Relaxed point defects in SbP3Ga4 (Pmn21)

Each is one defect in a periodic cell, named by the atoms that it adds and removes. Nearby atoms may have rearranged, and its site needn't be the most stable one. Unless it was free, the lattice is the bulk crystal's, which may come from another functional.

Sb in place of one Ga atom (Ga79P60Sb21, charge +2), relaxed in r2SCAN+rVV10:
160
Lattice="15.7827 0 0 7.8913 -6.8213 -13.02 7.8913 13.6426 -6.51" pbc="T T T"
Ga 13.942 2.343 -17.164
Ga 17.625 2.333 -17.165
Ga 21.832 2.343 -17.162
Ga 25.514 2.356 -17.163
Ga 19.722 5.398 -17.194
Ga 27.618 5.481 -17.17
Ga 15.781 5.668 -16.936
Ga 23.683 5.739 -16.92
Sb 19.731 1.119 -16.268
Sb 27.616 1.127 -16.272
P 15.782 1.204 -16.272
P 23.677 1.209 -16.27
P 13.816 4.523 -16.268
P 17.741 4.516 -16.262
P 21.724 4.531 -16.268
P 25.634 4.535 -16.274
Sb 27.614 7.926 -16.255
P 23.682 8.021 -16.268
Sb 19.902 7.841 -16.205
P 15.664 7.971 -16.227
Ga 17.888 -2.362 -13.907
Ga 21.556 -2.353 -13.923
Ga 9.999 -2.293 -13.92
Ga 13.695 -2.347 -13.926
Ga 15.783 1.324 -13.907
Ga 23.674 1.338 -13.907
Ga 13.67 4.458 -13.897
Ga 17.888 4.452 -13.888
Ga 21.578 4.458 -13.895
Ga 25.776 4.461 -13.905
Ga 23.679 8.141 -13.897
Ga 15.767 8.133 -13.822
Ga 11.839 1.094 -13.665
Ga 19.728 1.073 -13.66
Ga 11.827 7.885 -13.64
Ga 19.731 7.891 -13.558
P 9.907 -4.56 -13.16
P 13.816 -4.529 -13.032
P 17.775 -4.54 -13.016
P 21.667 -4.533 -13.031
P 11.857 -1.197 -13.03
P 19.728 -1.208 -13.02
Sb 15.791 -1.127 -13.012
Sb 23.66 -1.126 -13.023
P 13.799 2.28 -13.016
P 17.771 2.273 -13.016
P 21.685 2.277 -13.016
P 25.662 2.28 -13.02
P 11.835 5.605 -13.013
P 19.731 5.598 -13.006
Sb 15.783 5.673 -13.004
Sb 23.677 5.692 -13.009
P 13.779 9.105 -13.006
P 17.769 9.105 -13.014
P 21.695 9.107 -13.008
P 25.661 9.101 -13.015
Ga 17.632 -4.46 -10.65
Ga 14.012 -4.415 -10.684
Ga 21.767 -4.428 -10.674
Ga 11.908 -1.281 -10.675
Ga 19.716 -1.314 -10.655
Ga 9.729 2.363 -10.657
Sb 9.772 -4.487 -10.631
Ga 13.949 2.356 -10.648
Ga 17.622 2.355 -10.647
Ga 21.823 2.36 -10.647
Ga 11.836 5.489 -10.645
Ga 19.729 5.484 -10.632
Ga 13.936 9.176 -10.633
Ga 17.627 9.173 -10.623
Ga 21.837 9.176 -10.632
Ga 25.517 9.17 -10.647
Ga 15.804 -1.067 -10.404
Ga 7.827 -1.036 -10.426
Ga 15.782 5.741 -10.385
Ga 23.675 5.744 -10.396
P 13.842 -2.274 -9.75
P 17.747 -2.286 -9.758
Sb 19.724 1.127 -9.752
P 7.89 1.221 -9.757
P 15.784 1.206 -9.758
P 9.849 4.535 -9.762
P 13.823 4.533 -9.759
P 17.739 4.532 -9.759
P 21.721 4.535 -9.757
Sb 11.836 7.941 -9.755
Sb 19.732 7.941 -9.753
P 15.78 8.025 -9.763
P 23.677 8.025 -9.763
P 9.849 11.353 -9.77
P 13.827 11.36 -9.763
P 17.742 11.359 -9.766
P 21.722 11.358 -9.76
P 21.705 -2.276 -9.749
P 9.871 -2.152 -9.718
Sb 11.83 1.141 -9.74
Ga 5.782 -2.358 -7.375
Ga 13.686 -2.356 -7.375
Ga 17.887 -2.363 -7.389
Ga 7.891 1.338 -7.388
Ga 15.782 1.325 -7.391
Ga 9.995 4.461 -7.393
Ga 13.679 4.464 -7.388
Ga 17.886 4.459 -7.388
Ga 21.572 4.464 -7.386
Ga 7.889 8.141 -7.398
Ga 15.786 8.139 -7.393
Ga 9.994 11.262 -7.412
Ga 13.696 11.264 -7.398
Ga 17.886 11.276 -7.394
Ga 21.56 11.272 -7.395
Ga 9.997 -2.337 -7.31
Ga 11.836 1.086 -7.125
Ga 19.727 1.074 -7.141
Ga 11.838 7.887 -7.145
Ga 19.725 7.893 -7.138
P 11.855 -1.199 -6.494
P 19.726 -1.208 -6.503
Sb 7.878 -1.113 -6.496
Sb 15.789 -1.126 -6.497
P 5.901 2.281 -6.505
P 9.878 2.284 -6.503
P 13.799 2.283 -6.506
P 17.771 2.278 -6.502
P 11.837 5.608 -6.509
P 19.728 5.61 -6.51
Sb 7.896 5.693 -6.501
Sb 15.786 5.69 -6.499
P 9.88 9.094 -6.511
P 13.798 9.092 -6.51
P 17.77 9.1 -6.51
P 21.688 9.098 -6.511
P 11.841 12.406 -6.521
P 19.729 12.427 -6.511
Sb 7.897 12.498 -6.515
Sb 15.786 12.512 -6.504
Ga 3.945 -1.338 -4.137
Ga 11.843 -1.327 -4.124
Ga 6.056 2.359 -4.138
Ga 9.732 2.359 -4.136
Ga 13.934 2.357 -4.14
Ga 17.621 2.362 -4.137
Ga 11.833 5.49 -4.144
Ga 19.734 5.498 -4.145
Ga 7.893 -1.075 -3.879
Ga 15.785 -1.083 -3.889
Ga 7.898 5.745 -3.892
Ga 15.777 5.752 -3.891
Sb 3.944 1.125 -3.257
P 7.892 1.207 -3.254
P 15.781 1.205 -3.262
P 5.937 4.54 -3.264
P 9.851 4.536 -3.252
P 13.825 4.538 -3.261
P 17.74 4.545 -3.259
Sb 11.834 1.126 -3.248
Ga 7.911 1.315 -0.893
Ga 15.718 1.289 -0.907
Ga 4.026 1.026 -0.656
Ga 11.82 1.06 -0.642

P in place of one Ga atom (Ga79P61Sb20, charge +2), relaxed in r2SCAN+rVV10:
160
Lattice="15.7827 0 0 7.8913 -6.8213 -13.02 7.8913 13.6426 -6.51" pbc="T T T"
Ga 17.621 2.341 -17.166
Ga 13.955 2.378 -17.155
Ga 21.82 2.377 -17.158
Ga 25.515 2.364 -17.154
Ga 19.7 5.452 -17.19
Ga 27.624 5.493 -17.164
Ga 15.827 5.729 -16.943
Ga 23.677 5.749 -16.919
Sb 19.729 1.129 -16.268
Sb 27.628 1.142 -16.269
P 15.781 1.21 -16.268
P 23.667 1.23 -16.267
P 17.745 4.524 -16.262
P 25.634 4.547 -16.269
P 13.846 4.572 -16.268
P 21.705 4.573 -16.264
Sb 27.652 7.942 -16.262
Sb 19.722 7.956 -16.272
P 23.663 8.028 -16.269
P 15.865 8.108 -16.32
Ga 13.689 -2.351 -13.918
Ga 17.885 -2.358 -13.904
Ga 9.985 -2.314 -13.851
Ga 21.545 -2.345 -13.919
Ga 15.78 1.329 -13.903
Ga 23.67 1.348 -13.903
Ga 13.677 4.469 -13.896
Ga 17.887 4.458 -13.889
Ga 21.57 4.468 -13.892
Ga 25.782 4.466 -13.899
Ga 23.676 8.147 -13.899
Ga 15.806 8.164 -13.876
Ga 11.835 1.092 -13.658
Ga 19.721 1.082 -13.657
Ga 11.838 7.892 -13.647
Ga 19.711 7.899 -13.598
P 13.812 -4.527 -13.024
P 17.771 -4.537 -13.015
P 21.657 -4.52 -13.024
P 11.855 -1.201 -13.022
P 19.718 -1.2 -13.013
Sb 15.786 -1.123 -13.012
Sb 23.645 -1.112 -13.023
P 13.795 2.286 -13.016
P 17.766 2.282 -13.01
P 21.68 2.286 -13.012
P 25.66 2.284 -13.012
P 11.84 5.613 -13.008
P 19.727 5.611 -13.012
Sb 15.784 5.701 -13.023
Sb 23.677 5.696 -13.009
P 13.801 9.107 -13.028
P 17.773 9.098 -12.981
P 21.683 9.104 -13.022
P 25.665 9.105 -13.019
P 9.883 -4.542 -12.893
Ga 13.975 -4.414 -10.678
Ga 21.827 -4.411 -10.675
Ga 11.886 -1.354 -10.676
Ga 19.704 -1.312 -10.65
P 9.752 -4.463 -10.618
Ga 17.637 -4.461 -10.646
Ga 13.932 2.335 -10.644
Ga 21.832 2.342 -10.64
Ga 9.728 2.351 -10.646
Ga 17.617 2.359 -10.641
Ga 11.84 5.483 -10.639
Ga 19.73 5.49 -10.633
Ga 13.945 9.175 -10.646
Ga 17.624 9.165 -10.599
Ga 21.834 9.172 -10.641
Ga 25.515 9.171 -10.648
Ga 7.835 -1.095 -10.427
Ga 15.801 -1.065 -10.402
Ga 15.779 5.743 -10.398
Ga 23.673 5.738 -10.393
P 9.855 -2.383 -9.804
P 17.739 -2.286 -9.752
P 7.9 1.179 -9.753
P 15.78 1.207 -9.751
P 9.85 4.528 -9.756
P 13.825 4.519 -9.757
P 17.736 4.538 -9.758
P 21.72 4.525 -9.751
Sb 11.838 7.942 -9.764
P 23.676 8.023 -9.76
P 9.847 11.355 -9.765
P 13.83 11.36 -9.769
P 17.738 11.355 -9.754
P 21.715 11.357 -9.765
P 13.848 -2.275 -9.746
P 21.687 -2.272 -9.745
Sb 11.814 1.089 -9.749
Sb 19.72 1.13 -9.746
Sb 19.737 7.94 -9.739
P 15.773 8.021 -9.748
Ga 9.996 -2.388 -7.357
Ga 13.687 -2.353 -7.374
Ga 17.888 -2.353 -7.38
Ga 5.772 -2.348 -7.372
Ga 7.889 1.332 -7.382
Ga 15.779 1.331 -7.383
Ga 9.996 4.463 -7.385
Ga 13.682 4.464 -7.379
Ga 17.884 4.464 -7.383
Ga 21.565 4.462 -7.375
Ga 7.889 8.146 -7.393
Ga 15.778 8.145 -7.378
Ga 9.996 11.272 -7.406
Ga 13.69 11.276 -7.402
Ga 17.887 11.279 -7.384
Ga 21.555 11.277 -7.399
Ga 11.834 1.078 -7.13
Ga 19.724 1.082 -7.131
Ga 11.838 7.894 -7.15
Ga 19.73 7.892 -7.122
P 11.835 -1.214 -6.513
P 19.723 -1.197 -6.483
Sb 7.893 -1.127 -6.515
Sb 15.789 -1.117 -6.483
P 5.9 2.278 -6.487
P 9.878 2.283 -6.499
P 13.794 2.281 -6.492
P 17.767 2.285 -6.486
P 11.838 5.614 -6.504
P 19.722 5.609 -6.488
Sb 7.891 5.695 -6.502
Sb 15.787 5.696 -6.485
P 9.88 9.102 -6.511
P 13.79 9.107 -6.506
P 17.771 9.101 -6.502
P 21.689 9.108 -6.503
P 11.839 12.419 -6.515
P 19.729 12.433 -6.505
Sb 7.892 12.501 -6.519
Sb 15.784 12.517 -6.509
Ga 3.942 -1.318 -4.113
Ga 11.831 -1.336 -4.135
Ga 6.042 2.351 -4.113
Ga 9.73 2.36 -4.131
Ga 13.941 2.357 -4.117
Ga 17.614 2.374 -4.119
Ga 11.831 5.498 -4.139
Ga 19.728 5.498 -4.117
Ga 7.897 -1.08 -3.893
Ga 15.783 -1.068 -3.866
Ga 7.893 5.749 -3.89
Ga 15.779 5.758 -3.869
P 7.892 1.202 -3.251
P 5.938 4.539 -3.254
P 9.847 4.54 -3.25
P 13.821 4.544 -3.255
Sb 3.922 1.14 -3.202
Sb 11.833 1.119 -3.25
P 15.79 1.219 -3.208
P 17.736 4.541 -3.206
Ga 7.904 1.32 -0.888
Ga 15.734 1.311 -0.836
Ga 3.985 1.057 -0.581
Ga 11.816 1.065 -0.638

Ga in place of one Sb atom (Ga81P60Sb19, charge -2), relaxed in r2SCAN+rVV10:
160
Lattice="15.7827 0 0 7.8913 -6.8213 -13.02 7.8913 13.6426 -6.51" pbc="T T T"
Ga 19.734 5.497 -17.154
Ga 27.613 5.496 -17.153
Ga 21.851 2.345 -17.146
Ga 25.495 2.344 -17.145
Ga 13.927 2.352 -17.145
Ga 17.637 2.352 -17.147
Ga 23.675 5.741 -16.901
Ga 15.783 5.761 -16.907
Sb 19.736 1.123 -16.251
Sb 27.61 1.123 -16.25
P 15.783 1.211 -16.27
P 13.827 4.541 -16.27
P 17.74 4.541 -16.271
P 21.716 4.533 -16.268
P 25.632 4.532 -16.268
P 15.783 8.045 -16.274
Sb 19.72 7.953 -16.271
P 23.675 8.03 -16.272
Sb 27.628 7.952 -16.27
P 23.673 1.211 -16.243
Ga 13.657 -2.341 -13.891
Ga 17.907 -2.344 -13.892
Ga 15.781 1.328 -13.895
Ga 21.568 4.44 -13.893
Ga 25.779 4.438 -13.893
Ga 13.678 4.468 -13.895
Ga 17.886 4.466 -13.897
Ga 23.672 8.142 -13.902
Ga 15.781 8.155 -13.91
Ga 9.827 -2.249 -13.823
Ga 21.736 -2.249 -13.823
Ga 23.671 1.108 -13.831
Ga 11.842 7.903 -13.659
Ga 19.72 7.902 -13.659
Ga 11.819 1.069 -13.621
Ga 19.742 1.068 -13.622
P 9.887 -4.503 -13.021
P 13.792 -4.534 -13.018
P 17.773 -4.536 -13.018
P 21.676 -4.504 -13.021
P 11.819 -1.217 -13.022
P 19.747 -1.218 -13.023
Sb 15.784 -1.129 -13.012
Ga 23.675 -1.139 -13.019
P 13.793 2.286 -13.018
P 17.772 2.285 -13.018
P 21.704 2.272 -13.027
P 25.642 2.272 -13.025
P 11.834 5.622 -13.021
P 19.732 5.621 -13.02
Sb 15.784 5.705 -13.012
Sb 23.675 5.69 -13.014
P 13.797 9.116 -13.016
P 17.768 9.112 -13.016
P 21.685 9.109 -13.019
P 25.663 9.108 -13.02
Ga 9.731 -4.432 -10.66
Ga 21.834 -4.431 -10.659
Ga 11.822 -1.34 -10.661
Ga 19.744 -1.339 -10.662
Ga 9.718 2.351 -10.662
Ga 21.848 2.35 -10.663
Ga 11.833 5.494 -10.652
Ga 19.732 5.495 -10.651
Ga 13.938 -4.461 -10.644
Ga 17.628 -4.461 -10.645
Ga 7.893 -1.065 -10.625
Ga 13.934 2.353 -10.646
Ga 17.631 2.353 -10.646
Ga 13.94 9.183 -10.649
Ga 17.625 9.182 -10.65
Ga 21.83 9.184 -10.646
Ga 25.518 9.183 -10.648
Ga 15.783 -1.079 -10.4
Ga 15.783 5.747 -10.401
Ga 23.674 5.744 -10.402
P 9.831 -2.26 -9.766
P 13.822 -2.278 -9.76
P 17.745 -2.278 -9.762
P 21.737 -2.259 -9.767
Sb 11.83 1.12 -9.762
Sb 19.736 1.121 -9.762
P 7.892 1.191 -9.769
P 15.783 1.208 -9.763
P 9.85 4.536 -9.765
P 13.824 4.54 -9.764
P 17.742 4.54 -9.766
P 21.716 4.535 -9.765
Sb 11.838 7.948 -9.757
Sb 19.727 7.949 -9.756
P 15.783 8.033 -9.765
P 23.674 8.033 -9.762
P 9.849 11.364 -9.756
P 13.824 11.364 -9.761
P 17.742 11.363 -9.762
P 21.718 11.364 -9.755
Ga 5.783 -2.351 -7.417
Ga 9.997 -2.354 -7.417
Ga 13.677 -2.348 -7.391
Ga 17.886 -2.35 -7.393
Ga 7.89 1.332 -7.42
Ga 15.781 1.331 -7.394
Ga 9.997 4.462 -7.395
Ga 13.682 4.47 -7.39
Ga 17.882 4.469 -7.391
Ga 21.567 4.462 -7.394
Ga 7.89 8.148 -7.39
Ga 15.781 8.136 -7.394
Ga 9.99 11.291 -7.38
Ga 13.681 11.28 -7.389
Ga 17.882 11.278 -7.389
Ga 21.574 11.293 -7.379
Ga 11.838 1.081 -7.154
Ga 19.723 1.082 -7.153
Ga 11.838 7.899 -7.142
Ga 19.724 7.898 -7.14
P 11.833 -1.203 -6.505
P 19.731 -1.203 -6.505
Sb 7.892 -1.121 -6.51
Sb 15.784 -1.12 -6.495
P 5.904 2.282 -6.503
P 9.879 2.282 -6.504
P 13.795 2.287 -6.506
P 17.769 2.286 -6.507
P 11.835 5.616 -6.506
P 19.73 5.615 -6.505
Sb 7.893 5.694 -6.5
Sb 15.784 5.693 -6.489
P 9.88 9.105 -6.503
P 13.798 9.102 -6.505
P 17.766 9.099 -6.504
P 21.685 9.106 -6.503
P 11.844 12.432 -6.506
P 19.721 12.431 -6.504
Sb 7.893 12.538 -6.5
Sb 15.784 12.517 -6.495
Ga 3.944 -1.312 -4.137
Ga 11.838 -1.313 -4.136
Ga 6.044 2.361 -4.131
Ga 9.74 2.361 -4.133
Ga 13.945 2.39 -4.129
Ga 17.622 2.388 -4.131
Ga 11.861 5.488 -4.13
Ga 19.704 5.487 -4.129
Ga 7.892 -1.072 -3.902
Ga 15.783 -1.058 -3.88
Ga 7.892 5.743 -3.883
Ga 15.785 5.753 -3.862
Sb 3.937 1.134 -3.235
Sb 11.846 1.134 -3.235
P 7.892 1.211 -3.25
P 15.783 1.224 -3.244
P 5.928 4.544 -3.249
P 9.857 4.544 -3.25
P 13.829 4.546 -3.224
P 17.74 4.544 -3.224
Ga 7.89 1.332 -0.877
Ga 15.781 1.368 -0.862
Ga 3.921 1.087 -0.613
Ga 11.858 1.086 -0.614

Ga in place of one P atom (Ga81P59Sb20, charge -2), relaxed in r2SCAN+rVV10:
160
Lattice="15.7827 0 0 7.8913 -6.8213 -13.02 7.8913 13.6426 -6.51" pbc="T T T"
Ga 17.624 2.367 -17.153
Ga 19.731 5.518 -17.166
Ga 27.625 5.5 -17.155
Ga 25.519 2.348 -17.146
Ga 13.934 2.358 -17.149
Ga 21.838 2.357 -17.146
Ga 23.673 5.749 -16.907
Ga 15.788 5.774 -16.922
Sb 19.726 1.124 -16.263
Sb 27.624 1.122 -16.254
P 15.784 1.209 -16.268
P 23.673 1.207 -16.259
P 13.836 4.545 -16.274
P 17.74 4.547 -16.273
P 21.715 4.543 -16.267
P 25.633 4.538 -16.275
P 23.661 8.031 -16.265
Sb 27.617 7.953 -16.264
P 15.767 8.027 -16.205
Sb 19.681 7.966 -16.247
Ga 10.062 -2.394 -13.936
Ga 13.657 -2.366 -13.879
Ga 17.895 -2.354 -13.888
Ga 21.604 -2.368 -13.877
Ga 15.786 1.328 -13.898
Ga 23.659 1.309 -13.881
Ga 13.696 4.495 -13.904
Ga 17.89 4.463 -13.906
Ga 21.563 4.474 -13.897
Ga 25.777 4.46 -13.902
Ga 15.77 8.153 -13.873
Ga 23.669 8.15 -13.899
Ga 11.831 7.901 -13.655
Ga 19.742 7.892 -13.658
Ga 11.875 1.106 -13.631
Ga 19.732 1.078 -13.647
P 13.824 -4.559 -13.025
P 21.653 -4.563 -13.022
Ga 9.888 -4.549 -13
P 17.768 -4.538 -13.009
P 19.747 -1.205 -13.02
P 11.845 -1.149 -13.024
Sb 15.778 -1.126 -13.013
Sb 23.73 -1.131 -13.028
P 13.823 2.326 -13.013
P 17.775 2.284 -13.014
P 21.68 2.3 -13.013
P 25.666 2.283 -13.02
P 11.836 5.618 -13.019
P 19.725 5.615 -13.004
Sb 15.8 5.705 -12.996
Sb 23.677 5.697 -13.009
P 13.784 9.108 -12.997
P 17.779 9.116 -13.012
P 21.69 9.109 -13.003
P 25.659 9.106 -13.011
Ga 13.911 -4.484 -10.657
Ga 21.847 -4.483 -10.657
Ga 9.67 -4.425 -10.65
Ga 11.814 -1.344 -10.664
Ga 19.741 -1.336 -10.652
Ga 17.631 9.18 -10.651
Ga 17.613 -4.47 -10.644
Ga 9.737 2.354 -10.65
Ga 13.941 2.361 -10.642
Ga 17.629 2.352 -10.644
Ga 21.833 2.355 -10.645
Ga 11.836 5.5 -10.649
Ga 19.726 5.49 -10.642
Ga 13.938 9.184 -10.634
Ga 21.836 9.184 -10.638
Ga 25.518 9.192 -10.637
Ga 7.917 -1.083 -10.412
Ga 15.773 -1.083 -10.4
Ga 15.787 5.741 -10.393
Ga 23.676 5.748 -10.398
P 13.813 -2.293 -9.771
P 17.742 -2.284 -9.771
P 21.73 -2.292 -9.771
Sb 11.838 1.115 -9.763
Sb 19.731 1.118 -9.753
P 7.893 1.206 -9.766
P 15.784 1.204 -9.763
P 9.851 4.538 -9.76
P 13.822 4.544 -9.762
P 17.743 4.531 -9.75
P 21.719 4.537 -9.761
Sb 19.732 7.945 -9.754
P 15.787 8.029 -9.763
P 23.678 8.03 -9.752
P 9.851 11.369 -9.755
P 17.747 11.358 -9.752
P 9.851 -2.267 -9.695
Sb 11.835 7.947 -9.742
P 13.824 11.356 -9.747
P 21.722 11.355 -9.74
Ga 5.791 -2.364 -7.402
Ga 13.679 -2.36 -7.402
Ga 17.886 -2.36 -7.402
Ga 10.001 -2.326 -7.358
Ga 7.885 1.321 -7.399
Ga 15.786 1.321 -7.39
Ga 17.89 4.431 -7.379
Ga 9.992 4.457 -7.386
Ga 13.675 4.466 -7.397
Ga 21.572 4.456 -7.394
Ga 7.892 8.146 -7.381
Ga 15.797 8.117 -7.395
Ga 13.695 11.233 -7.376
Ga 9.996 11.312 -7.369
Ga 17.888 11.278 -7.377
Ga 21.594 11.267 -7.362
Ga 11.836 1.075 -7.153
Ga 19.726 1.065 -7.134
Ga 11.832 7.895 -7.126
Ga 19.726 7.875 -7.142
P 11.856 -1.2 -6.483
P 19.732 -1.223 -6.513
Sb 7.879 -1.123 -6.477
Sb 15.785 -1.135 -6.508
P 5.903 2.28 -6.51
P 9.877 2.274 -6.51
P 13.79 2.287 -6.525
P 17.773 2.261 -6.487
P 11.834 5.607 -6.501
P 19.73 5.597 -6.516
Sb 7.892 5.69 -6.495
Sb 15.79 5.674 -6.508
P 9.877 9.112 -6.503
P 13.821 9.059 -6.498
P 17.774 9.089 -6.499
P 21.675 9.077 -6.499
P 11.891 12.384 -6.512
P 19.735 12.429 -6.506
Sb 7.877 12.55 -6.517
Sb 15.787 12.517 -6.5
Ga 13.934 2.351 -4.157
Ga 3.948 -1.306 -4.139
Ga 11.851 -1.32 -4.118
Ga 6.031 2.347 -4.134
Ga 9.73 2.35 -4.135
Ga 17.624 2.352 -4.1
Ga 11.847 5.487 -4.127
Ga 19.723 5.493 -4.149
Ga 7.888 -1.073 -3.87
Ga 15.779 -1.071 -3.896
Ga 7.885 5.74 -3.877
Ga 15.788 5.748 -3.897
P 15.747 1.197 -3.287
P 17.741 4.568 -3.287
Sb 3.959 1.117 -3.212
Sb 11.832 1.132 -3.231
P 7.889 1.213 -3.243
P 5.927 4.534 -3.244
P 9.852 4.534 -3.245
P 13.835 4.53 -3.247
Ga 7.899 1.346 -0.873
Ga 15.788 1.393 -0.911
Ga 3.936 1.05 -0.565
Ga 11.822 1.084 -0.61
